Relaxed structures: P63/mmc Zn(10-10) on R-3c TeO3(01-12)

2 cells of Zn(10-10) on 1 of TeO3(01-12), with [0001] along [2-1-10]; the film is strained by +3.3% and −1.4% in the plane and −0.8% along its normal. The learned potential PET-MAD placed the film on the substrate, for up to three pairs of terminations. DFT then relaxed up to 6 Å on each side of the interface, with the rest of the substrate held and the rest of the film rigid, and the same atoms of each slab alone.

The interface (36 O, 12 Te and 24 Zn atoms), relaxed in r2SCAN+rVV10:
72
Lattice="4.883 0 0 0 5.1811 0 0 0 48" pbc="T T F"
O 1.808 4.127 6.924
O 3.468 2.418 8.095
O 4.136 5.045 8.197
Te 2.454 4.055 8.599
Te 4.869 1.45 8.947
O 1.648 0.573 9.233
O 0.911 3.06 9.328
O 3.135 3.898 10.465
O 4.087 1.294 10.632
O 1.568 2.102 11.807
O 0.856 4.711 11.79
Te 2.444 3.747 12.301
Te 0.004 1.151 12.38
O 3.319 0.186 12.855
O 4.005 2.777 12.855
O 0.686 1.013 14.13
O 1.755 3.604 14.13
O 3.319 1.84 15.406
O 4.005 4.431 15.406
Te 0 0.869 15.904
Te 2.442 3.459 15.904
O 0.877 2.487 16.403
O 1.564 5.078 16.403
O 4.196 0.724 17.678
O 3.128 3.314 17.678
O 1.564 1.551 18.954
O 0.877 4.141 18.954
Te 0 0.579 19.452
Te 2.442 3.17 19.452
O 4.005 2.198 19.951
O 3.319 4.788 19.951
O 0.686 0.434 21.226
O 1.755 3.025 21.226
O 3.319 1.261 22.502
O 4.005 3.852 22.502
Te 0.002 0.292 22.994
Te 2.443 2.881 23.011
O 0.874 1.914 23.519
O 1.57 4.507 23.505
O 4.169 0.17 24.774
O 3.141 2.757 24.834
O 1.712 0.757 25.907
O 0.794 3.451 25.917
Te 0.113 5.094 26.465
Te 2.381 2.48 26.563
O 4.268 1.563 27.1
O 3.45 4.253 27.226
O 0.824 4.997 28.381
Zn 4.75 1.513 29.073
Zn 2.748 4.845 29.059
Zn 2.258 2.227 29.636
Zn 0.27 3.743 29.929
Zn 3.472 1.04 31.452
Zn 3.108 3.717 31.483
Zn 0.846 2.346 32.18
Zn 0.789 4.975 32.171
Zn 3.238 2.388 33.717
Zn 3.117 4.976 33.71
Zn 0.745 1.083 34.466
Zn 0.745 3.673 34.466
Zn 3.187 1.083 35.97
Zn 3.187 3.673 35.97
Zn 0.737 2.377 36.644
Zn 0.737 4.968 36.644
Zn 3.198 2.38 38.327
Zn 3.198 4.971 38.327
Zn 0.762 1.08 38.849
Zn 0.762 3.671 38.849
Zn 3.184 1.085 40.753
Zn 3.184 3.676 40.753
Zn 0.734 2.377 41.139
Zn 0.734 4.967 41.139

The slab of R-3c TeO3(01-12) alone (36 O and 12 Te atoms), relaxed in r2SCAN+rVV10:
48
Lattice="4.883 0 0 0 5.1811 0 0 0 34.56" pbc="T T F"
O 1.808 4.127 6.526
O 3.468 2.418 7.697
O 4.136 5.045 7.8
Te 2.454 4.055 8.201
Te 4.869 1.45 8.55
O 1.648 0.573 8.835
O 0.911 3.06 8.93
O 3.135 3.898 10.067
O 4.087 1.294 10.234
O 1.568 2.102 11.409
O 0.856 4.711 11.393
Te 2.444 3.747 11.903
Te 0.004 1.151 11.982
O 3.319 0.186 12.458
O 4.005 2.777 12.458
O 0.686 1.013 13.733
O 1.755 3.604 13.733
O 3.319 1.84 15.008
O 4.005 4.431 15.008
Te 0 0.869 15.507
Te 2.442 3.459 15.507
O 0.877 2.487 16.006
O 1.564 5.078 16.006
O 4.196 0.724 17.281
O 3.128 3.314 17.281
O 1.564 1.551 18.556
O 0.877 4.141 18.556
Te 0 0.579 19.055
Te 2.442 3.17 19.055
O 4.005 2.198 19.554
O 3.319 4.788 19.554
O 0.686 0.434 20.829
O 1.755 3.025 20.829
O 3.319 1.261 22.104
O 4.005 3.852 22.104
Te 2.441 2.883 22.573
Te 4.877 0.287 22.66
O 0.882 1.924 23.114
O 1.576 4.493 23.132
O 3.205 2.74 24.316
O 4.207 0.142 24.471
O 1.512 1.003 25.621
O 0.799 3.477 25.702
Te 2.442 2.593 26.002
Te 4.87 5.167 26.356
O 3.187 4.175 26.704
O 3.837 1.622 26.816
O 0.625 5.085 28.008

The strained slab of P63/mmc Zn(10-10) alone (24 Zn atoms), relaxed in r2SCAN+rVV10:
24
Lattice="4.883 0 0 0 5.1811 0 0 0 25.6" pbc="T T F"
Zn 2.887 2.378 7.005
Zn 2.887 4.968 7.005
Zn 0.53 1.083 7.096
Zn 0.531 3.673 7.098
Zn 3.665 1.082 9.188
Zn 3.668 3.673 9.189
Zn 1.113 2.377 9.55
Zn 1.113 4.968 9.55
Zn 3.146 2.378 11.324
Zn 3.147 4.968 11.324
Zn 0.768 1.083 11.975
Zn 0.768 3.673 11.975
Zn 3.21 1.083 13.48
Zn 3.21 3.673 13.48
Zn 0.76 2.377 14.153
Zn 0.76 4.968 14.153
Zn 3.221 2.38 15.837
Zn 3.221 4.971 15.837
Zn 0.785 1.08 16.358
Zn 0.785 3.671 16.358
Zn 3.207 1.085 18.263
Zn 3.207 3.676 18.263
Zn 0.757 2.377 18.648
Zn 0.757 4.967 18.648
